Relaxed surfaces of Sr3Lu2Nb2Fe2As2SN6 (I4/mmm)

Miller indices refer to the conventional cell with roughly a = 4.0 Å, c = 37.8 Å. A slab's termination, or an adsorbate's site, needn't be the most stable one. Unless it was free, the lattice is the bulk crystal's, which may come from another functional.

A (001) slab (4 As, 4 Fe, 4 Lu, 12 N, 4 Nb, 2 S and 6 Sr atoms), relaxed in r2SCAN with the first 16 atoms held:
36
Lattice="5.6534 0 0 0 5.6796 0 0 0 31.3747" pbc="T T F"
As 0 0 12.902
As 2.827 2.84 12.902
Fe 1.413 1.42 14.277
Fe 4.24 1.42 14.277
Fe 1.413 4.26 14.277
Fe 4.24 4.26 14.277
As 2.827 0 15.651
As 0 2.84 15.651
Lu 0 0 17.311
Lu 2.827 2.84 17.311
N 1.413 1.42 18.458
N 4.24 1.42 18.458
N 1.413 4.26 18.458
N 4.24 4.26 18.458
Nb 2.827 0 18.979
Nb 0 2.84 18.979
N 0 0 7.703
Sr 2.827 0 7.733
Sr 0 2.84 7.733
N 2.827 2.84 7.703
Nb 0 0 9.568
Nb 2.827 2.84 9.568
N 1.413 1.42 10.084
N 4.24 1.42 10.084
N 1.413 4.26 10.084
N 4.24 4.26 10.084
Lu 2.827 0 11.234
Lu 0 2.84 11.234
Sr 0 0 20.796
Sr 2.827 2.84 20.796
N 2.827 0 20.854
N 0 2.84 20.854
Sr 2.827 0 23.53
Sr 0 2.84 23.53
S 0 0 23.733
S 2.827 2.84 23.733
